Relaxed structures from a DFT study of TaCp(CO) adsorbed on N-terminated ε-TaN(10-11)

They can include metastable forms and reference structures, such as a clean host or a free molecule. Learned potentials proposed many of the starting structures, and made any amorphous part.

A slab (C6H5N48OTa49), relaxed in rev-vdW-DF2 with the first 56 atoms held:
109
Lattice="10.7408 0 0 0 10.4199 0 0 0 25" pbc="T T F"
N 3.712 1.023 6
N 9.083 3.628 6
N 3.712 6.233 6
N 9.083 8.838 6
Ta 5.541 0 6.553
Ta 0.17 2.605 6.553
Ta 5.541 5.21 6.553
Ta 0.17 7.815 6.553
Ta 2.224 0 6.961
N 7.594 0.559 6.961
Ta 7.594 2.605 6.961
N 2.224 3.164 6.961
Ta 2.224 5.21 6.961
N 7.594 5.769 6.961
Ta 7.594 7.815 6.961
N 2.224 8.374 6.961
Ta 9.648 0 7.369
Ta 4.277 2.605 7.369
Ta 9.648 5.21 7.369
Ta 4.277 7.815 7.369
N 0.735 1.023 7.922
N 6.106 3.628 7.922
N 0.735 6.233 7.922
N 6.106 8.838 7.922
N 5.292 1.023 8.447
N 10.662 3.628 8.447
N 5.292 6.233 8.447
N 10.662 8.838 8.447
Ta 7.12 0 9
Ta 1.75 2.605 9
Ta 7.12 5.21 9
Ta 1.75 7.815 9
Ta 3.803 0 9.408
N 9.174 0.559 9.408
Ta 9.174 2.605 9.408
N 3.803 3.164 9.408
Ta 3.803 5.21 9.408
N 9.174 5.769 9.408
Ta 9.174 7.815 9.408
N 3.803 8.374 9.408
Ta 0.486 0 9.816
Ta 5.857 2.605 9.816
Ta 0.486 5.21 9.816
Ta 5.857 7.815 9.816
N 2.315 1.023 10.369
N 7.685 3.628 10.369
N 2.315 6.233 10.369
N 7.685 8.838 10.369
N 6.872 1.023 10.894
N 1.501 3.628 10.894
N 6.872 6.233 10.894
N 1.501 8.838 10.894
Ta 8.7 0 11.447
Ta 3.33 2.605 11.447
Ta 8.7 5.21 11.447
Ta 3.33 7.815 11.447
Ta 5.397 10.398 11.848
N 0.01 0.559 11.858
Ta 0.017 2.598 11.851
N 5.376 3.153 11.862
Ta 5.388 5.195 11.855
N 0.018 5.764 11.855
Ta 0.021 7.803 11.857
N 5.383 8.359 11.853
Ta 2.066 0.002 12.267
Ta 7.419 2.599 12.275
Ta 2.067 5.206 12.281
Ta 7.434 7.82 12.26
N 3.916 1.007 12.798
N 9.264 3.63 12.797
N 3.888 6.232 12.788
N 9.274 8.839 12.796
N 8.421 1.015 13.347
N 3.06 3.592 13.335
N 8.414 6.227 13.315
N 3.046 8.815 13.307
Ta 10.338 0.018 13.94
Ta 4.951 2.551 13.945
Ta 10.291 5.246 13.912
Ta 4.976 7.792 13.926
N 1.645 0.545 14.338
Ta 1.556 2.56 14.333
Ta 6.9 5.199 14.265
Ta 1.5 7.867 14.283
N 7 8.388 14.316
Ta 6.876 10.397 14.265
N 6.979 3.168 14.359
N 1.602 5.837 14.422
Ta 9.08 2.68 14.592
Ta 3.707 5.217 14.648
Ta 9.085 7.85 14.595
Ta 3.721 10.39 14.6
N 5.425 6.161 15.148
N 5.371 0.9 15.166
N 10.735 8.809 15.177
N 10.732 3.619 15.329
O 4.228 3.49 15.821
C 2.88 3.586 15.958
Ta 1.332 4.789 16.303
H 1.209 7.791 17.323
H 9.717 6.319 17.672
C 1.172 6.783 17.732
C 10.729 6.014 17.927
C 2.279 6.022 18.203
H 3.321 6.332 18.182
C 0.364 4.764 18.496
C 1.785 4.775 18.669
H 10.43 3.955 18.767
H 2.385 3.963 19.071

A slab (C6H5N48OTa49), relaxed in rev-vdW-DF2 with the first 56 atoms held:
109
Lattice="10.7408 0 0 0 10.4199 0 0 0 25" pbc="T T F"
N 3.712 1.023 6
N 9.083 3.628 6
N 3.712 6.233 6
N 9.083 8.838 6
Ta 5.541 0 6.553
Ta 0.17 2.605 6.553
Ta 5.541 5.21 6.553
Ta 0.17 7.815 6.553
Ta 2.224 0 6.961
N 7.594 0.559 6.961
Ta 7.594 2.605 6.961
N 2.224 3.164 6.961
Ta 2.224 5.21 6.961
N 7.594 5.769 6.961
Ta 7.594 7.815 6.961
N 2.224 8.374 6.961
Ta 9.648 0 7.369
Ta 4.277 2.605 7.369
Ta 9.648 5.21 7.369
Ta 4.277 7.815 7.369
N 0.735 1.023 7.922
N 6.106 3.628 7.922
N 0.735 6.233 7.922
N 6.106 8.838 7.922
N 5.292 1.023 8.447
N 10.662 3.628 8.447
N 5.292 6.233 8.447
N 10.662 8.838 8.447
Ta 7.12 0 9
Ta 1.75 2.605 9
Ta 7.12 5.21 9
Ta 1.75 7.815 9
Ta 3.803 0 9.408
N 9.174 0.559 9.408
Ta 9.174 2.605 9.408
N 3.803 3.164 9.408
Ta 3.803 5.21 9.408
N 9.174 5.769 9.408
Ta 9.174 7.815 9.408
N 3.803 8.374 9.408
Ta 0.486 0 9.816
Ta 5.857 2.605 9.816
Ta 0.486 5.21 9.816
Ta 5.857 7.815 9.816
N 2.315 1.023 10.369
N 7.685 3.628 10.369
N 2.315 6.233 10.369
N 7.685 8.838 10.369
N 6.872 1.023 10.894
N 1.501 3.628 10.894
N 6.872 6.233 10.894
N 1.501 8.838 10.894
Ta 8.7 0 11.447
Ta 3.33 2.605 11.447
Ta 8.7 5.21 11.447
Ta 3.33 7.815 11.447
Ta 5.397 10.397 11.848
N 0.01 0.559 11.858
Ta 0.017 2.598 11.851
N 5.376 3.154 11.862
Ta 5.388 5.195 11.855
N 0.018 5.764 11.855
Ta 0.021 7.803 11.857
N 5.383 8.359 11.853
Ta 2.066 0.002 12.267
Ta 7.419 2.599 12.275
Ta 2.067 5.206 12.281
Ta 7.434 7.82 12.26
N 3.916 1.007 12.798
N 9.264 3.63 12.797
N 3.888 6.232 12.788
N 9.274 8.839 12.796
N 8.421 1.015 13.346
N 3.06 3.592 13.334
N 8.414 6.227 13.315
N 3.046 8.815 13.308
Ta 10.338 0.018 13.939
Ta 4.951 2.551 13.945
Ta 10.291 5.246 13.913
Ta 4.976 7.792 13.925
N 1.645 0.545 14.338
Ta 1.556 2.559 14.332
Ta 6.899 5.199 14.265
Ta 1.499 7.866 14.282
N 7 8.388 14.316
Ta 6.876 10.397 14.264
N 6.98 3.168 14.359
N 1.601 5.837 14.423
Ta 9.08 2.68 14.592
Ta 3.706 5.217 14.648
Ta 9.085 7.851 14.595
Ta 3.721 10.39 14.6
N 5.425 6.161 15.148
N 5.371 0.9 15.166
N 10.735 8.81 15.176
N 10.733 3.617 15.329
O 4.231 3.49 15.82
C 2.882 3.583 15.956
Ta 1.335 4.784 16.305
H 0.956 7.76 17.32
C 1.038 6.759 17.739
H 9.642 6.072 17.77
C 10.689 5.876 17.989
H 3.241 6.53 18.091
C 2.238 6.115 18.159
C 0.475 4.675 18.542
C 1.894 4.827 18.648
H 10.64 3.802 18.841
H 2.59 4.082 19.023

A slab (C6H5N48OTa49), relaxed in rev-vdW-DF2 with the first 56 atoms held:
109
Lattice="10.7408 0 0 0 10.4199 0 0 0 25" pbc="T T F"
N 3.712 1.023 6
N 9.083 3.628 6
N 3.712 6.233 6
N 9.083 8.838 6
Ta 5.541 0 6.553
Ta 0.17 2.605 6.553
Ta 5.541 5.21 6.553
Ta 0.17 7.815 6.553
Ta 2.224 0 6.961
N 7.594 0.559 6.961
Ta 7.594 2.605 6.961
N 2.224 3.164 6.961
Ta 2.224 5.21 6.961
N 7.594 5.769 6.961
Ta 7.594 7.815 6.961
N 2.224 8.374 6.961
Ta 9.648 0 7.369
Ta 4.277 2.605 7.369
Ta 9.648 5.21 7.369
Ta 4.277 7.815 7.369
N 0.735 1.023 7.922
N 6.106 3.628 7.922
N 0.735 6.233 7.922
N 6.106 8.838 7.922
N 5.292 1.023 8.447
N 10.662 3.628 8.447
N 5.292 6.233 8.447
N 10.662 8.838 8.447
Ta 7.12 0 9
Ta 1.75 2.605 9
Ta 7.12 5.21 9
Ta 1.75 7.815 9
Ta 3.803 0 9.408
N 9.174 0.559 9.408
Ta 9.174 2.605 9.408
N 3.803 3.164 9.408
Ta 3.803 5.21 9.408
N 9.174 5.769 9.408
Ta 9.174 7.815 9.408
N 3.803 8.374 9.408
Ta 0.486 0 9.816
Ta 5.857 2.605 9.816
Ta 0.486 5.21 9.816
Ta 5.857 7.815 9.816
N 2.315 1.023 10.369
N 7.685 3.628 10.369
N 2.315 6.233 10.369
N 7.685 8.838 10.369
N 6.872 1.023 10.894
N 1.501 3.628 10.894
N 6.872 6.233 10.894
N 1.501 8.838 10.894
Ta 8.7 0 11.447
Ta 3.33 2.605 11.447
Ta 8.7 5.21 11.447
Ta 3.33 7.815 11.447
N 0.002 0.565 11.849
Ta 5.399 5.186 11.848
N 0.021 5.768 11.841
N 5.384 8.365 11.849
Ta 0.008 2.603 11.861
N 5.388 3.145 11.869
Ta 0.026 7.807 11.855
Ta 5.387 10.409 11.862
Ta 7.452 2.617 12.283
Ta 2.08 5.202 12.264
Ta 7.434 7.81 12.269
Ta 2.071 10.402 12.255
N 3.89 1.016 12.807
N 9.258 3.659 12.784
N 3.919 6.218 12.787
N 9.268 8.835 12.796
N 8.425 6.223 13.339
N 3.082 8.807 13.321
N 8.406 1.001 13.392
N 3.039 3.581 13.352
Ta 10.286 0.004 13.911
Ta 4.992 2.599 13.947
Ta 10.364 5.244 13.903
Ta 4.988 7.797 13.927
N 1.587 0.54 14.23
Ta 1.484 2.588 14.317
N 7.002 3.216 14.325
Ta 6.87 5.211 14.271
N 1.665 5.788 14.314
Ta 1.561 7.791 14.265
N 7.01 8.37 14.34
Ta 6.833 10.381 14.27
Ta 3.732 5.227 14.591
Ta 9.121 7.843 14.597
Ta 9.128 2.627 14.667
Ta 3.678 10.392 14.662
N 0.042 3.682 15.11
N 5.361 0.943 15.164
N 5.369 6.175 15.167
N 0.066 8.779 15.256
C 10.254 1.105 15.904
Ta 1.175 10.289 16.232
O 9.256 1.716 16.525
H 4.046 10.414 17.56
H 2.705 8.07 17.777
C 2.986 10.3 17.79
C 2.288 9.055 17.97
C 2.092 0.926 18.188
H 2.311 1.99 18.166
C 0.982 9.341 18.448
C 0.854 0.337 18.564
H 0.205 8.61 18.655
H 10.702 0.876 18.87
